Relaxed structures: Ge in Ni

A learned potential found and relaxed each structure, and DFT relaxed its atoms further wherever its forces called for that.

A periodic bicrystal of Ni with high-angle grain boundaries, with one Ge atom (GeNi99), relaxed in r2SCAN:
100
Lattice="7.3788 -2.4596 0 2.4596 7.3788 0 0 0 17.9104" pbc="T T T"
Ni 2.441 0.01 0.017
Ni 4.921 0.006 0.016
Ni 7.355 -0.012 0.018
Ni 2.459 2.444 0.017
Ni 4.907 2.456 0.017
Ni 7.361 2.471 0.017
Ni 2.46 4.925 0.018
Ni 4.894 4.906 0.019
Ni 7.379 4.904 0.019
Ni 9.826 4.916 0.018
Ni 8.601 1.226 1.709
Ni 6.141 6.146 1.709
Ni 6.149 -1.248 1.774
Ni 1.203 1.217 1.77
Ni 3.695 1.24 1.772
Ni 6.126 1.245 1.768
Ni 3.689 3.671 1.774
Ni 6.123 3.678 1.77
Ni 8.615 3.7 1.774
Ni 3.667 6.164 1.769
Ni 2.507 -0.002 3.441
Ni 7.364 0.059 3.442
Ni 7.425 2.455 3.438
Ni 2.453 4.863 3.449
Ni 4.905 4.98 3.442
Ni 4.912 -0.056 3.45
Ni 2.389 2.45 3.455
Ni 7.309 4.908 3.456
Ni 7.375 -2.452 3.663
Ni 4.913 2.468 3.661
Ni 3.697 -1.204 5.318
Ni 8.613 1.257 5.315
Ni 7.112 -0.75 5.537
Ni 1.692 0.323 5.53
Ni 5.221 0.814 5.526
Ni 3.258 2.217 5.537
Ni 6.611 2.789 5.525
Ni 4.651 4.17 5.538
Ni 8.181 4.676 5.536
Ni 2.759 5.73 5.525
Ni 5.409 -0.953 7.21
Ni 3.465 0.508 7.199
Ni 6.926 1.028 7.201
Ni 1.484 2.023 7.211
Ni 8.383 2.969 7.204
Ni 2.945 3.971 7.205
Ni 6.406 4.478 7.207
Ni 4.461 5.943 7.208
Ni 0.011 0.033 7.266
Ni 4.938 2.495 7.269
Ni 3.709 -1.2 8.956
Ni 7.143 -0.686 8.963
Ni 1.743 0.285 8.952
Ni 5.196 0.767 8.955
Ni 8.621 1.27 8.962
Ni 3.196 2.254 8.956
Ni 6.675 2.751 8.961
Ni 4.685 4.232 8.962
Ni 8.122 4.706 8.964
Ni 2.725 5.676 8.961
Ni 5.422 -0.956 10.727
Ni 0.019 0.03 10.663
Ni 6.926 1.038 10.728
Ni 1.472 2.03 10.722
Ni 4.949 2.51 10.662
Ni 8.384 2.973 10.726
Ni 2.941 3.971 10.719
Ni 6.412 4.482 10.722
Ni 4.452 5.935 10.727
Ge 3.474 0.501 10.756
Ni 7.114 -0.747 12.402
Ni 1.672 0.325 12.431
Ni 5.25 0.83 12.439
Ni 3.255 2.249 12.409
Ni 6.618 2.803 12.416
Ni 4.656 4.177 12.399
Ni 8.188 4.681 12.404
Ni 2.756 5.727 12.415
Ni 3.708 -1.223 12.648
Ni 8.609 1.256 12.624
Ni 4.908 2.469 14.282
Ni 9.829 4.922 14.287
Ni 4.911 -0.057 14.504
Ni 2.504 -0.013 14.513
Ni 7.361 0.057 14.5
Ni 2.381 2.437 14.493
Ni 7.423 2.452 14.504
Ni 2.453 4.854 14.491
Ni 7.312 4.902 14.492
Ni 4.904 4.971 14.504
Ni 6.149 -1.25 16.173
Ni 1.199 1.213 16.178
Ni 3.694 1.238 16.172
Ni 6.127 1.245 16.177
Ni 8.6 1.223 16.235
Ni 3.687 3.669 16.171
Ni 6.121 3.676 16.177
Ni 8.614 3.696 16.172
Ni 6.141 6.14 16.237
Ni 3.665 6.158 16.178
